Relaxed crystal structures

AlSbO4 (P-421m), relaxed in r2SCAN+rVV10:
{"group": "P-42_1m", "cell": {"a": 4.526, "c": 5.952}, "sites": [["Al", "2c", 0, 0.5, 0.1183], ["Sb", "2c", 0, 0.5, 0.6375], ["O", "4e", 0.2999, 0.7999, 0.1177], ["O", "4e", 0.3104, 0.8104, 0.629]]}

MgSb2O6 (P42/mnm), relaxed in r2SCAN+rVV10:
{"group": "P4_2/mnm", "cell": {"a": 4.653, "c": 9.254}, "sites": [["Mg", "2a", 0, 0, 0], ["Sb", "4e", 0, 0, 0.3324], ["O", "4f", 0.3095, 0.3095, 0], ["O", "8j", 0.3016, 0.3016, 0.3282]]}

SrSb2O6 (P-31m), relaxed in r2SCAN+rVV10:
{"group": "P-31m", "cell": {"a": 5.282, "c": 5.346}, "sites": [["Sr", "1a", 0, 0, 0], ["Sb", "2d", "1/3", "2/3", 0.5], ["O", "6k", 0.377, 0, 0.2931]]}

AlSbO4 (I41md), relaxed in r2SCAN+rVV10:
{"group": "I4_1md", "cell": {"a": 6.4, "c": 5.947}, "sites": [["Al", "4a", 0, 0, 0], ["Sb", "4a", 0, 0, 0.5143], ["O", "8b", 0, 0.3011, 0.0126], ["O", "8b", 0, 0.3096, 0.4998]]}

MgSb2O6 (P321), relaxed in r2SCAN+rVV10:
{"group": "P321", "cell": {"a": 8.745, "c": 4.598}, "sites": [["Mg", "3e", 0.6368, 0, 0], ["Sb", "1a", 0, 0, 0], ["Sb", "2d", "1/3", "2/3", 0.5092], ["Sb", "3f", 0.3073, 0, 0.5], ["O", "6g", 0.1021, 0.8854, 0.7642], ["O", "6g", 0.4681, 0.5825, 0.7368], ["O", "6g", 0.2216, 0.7772, 0.2764]]}

LiSbO3 (Pnna), relaxed in r2SCAN+rVV10:
{"group": "Pnna", "cell": {"a": 5.184, "b": 4.857, "c": 8.505}, "sites": [["Li", "4c", 0.25, 0, 0.6938], ["Sb", "4c", 0.25, 0, 0.0946], ["O", "4d", 0.4105, 0.25, 0.25], ["O", "8e", 0.4246, 0.2089, 0.919]]}

AlSbO4 (Pna21), relaxed in r2SCAN+rVV10:
{"group": "Pna2_1", "cell": {"a": 5.47, "b": 8.897, "c": 4.92}, "sites": [["Al", "4a", 0.9221, 0.6251, 0.25], ["Sb", "4a", 0.8954, 0.1253, 0.2327], ["O", "4a", 0.126, 0.2601, 0.4217], ["O", "4a", 0.1495, 0.7567, 0.4032], ["O", "4a", 0.1432, 0.9887, 0.0776], ["O", "4a", 0.1277, 0.4915, 0.0675]]}

AlSbO4 (Pnc2), relaxed in r2SCAN+rVV10:
{"group": "Pnc2", "cell": {"a": 4.873, "b": 4.478, "c": 5.505}, "sites": [["Sb", "2a", 0, 0, 0.15], ["Al", "2b", 0.5, 0, 0.828], ["O", "4c", 0.1802, 0.2738, 0.376], ["O", "4c", 0.3333, 0.7349, 0.6012]]}

AlSbO4 (P21212), relaxed in r2SCAN+rVV10:
{"group": "P2_12_12", "cell": {"a": 4.447, "b": 4.945, "c": 5.456}, "sites": [["Sb", "2a", 0, 0, 0.8909], ["Al", "2b", 0, 0.5, 0.5784], ["O", "4c", 0.268, 0.1602, 0.1409], ["O", "4c", 0.7323, 0.3215, 0.3699]]}

AlSbO4 (P2/c), relaxed in r2SCAN+rVV10:
{"group": "P2/c", "cell": {"a": 4.452, "b": 5.44, "c": 4.919, "beta": 89.71}, "sites": [["Sb", "2e", 0, 0.173, 0.25], ["Al", "2f", 0.5, 0.6476, 0.25], ["O", "4g", 0.2763, 0.3936, 0.4273], ["O", "4g", 0.237, 0.1158, 0.9125]]}

AlSbO4 (P2/c), relaxed in r2SCAN:
{"group": "P2/c", "cell": {"a": 4.463, "b": 5.453, "c": 4.928, "beta": 89.79}, "sites": [["Sb", "2e", 0, 0.1726, 0.25], ["Al", "2f", 0.5, 0.647, 0.25], ["O", "4g", 0.2767, 0.3931, 0.4268], ["O", "4g", 0.2363, 0.1162, 0.9127]]}
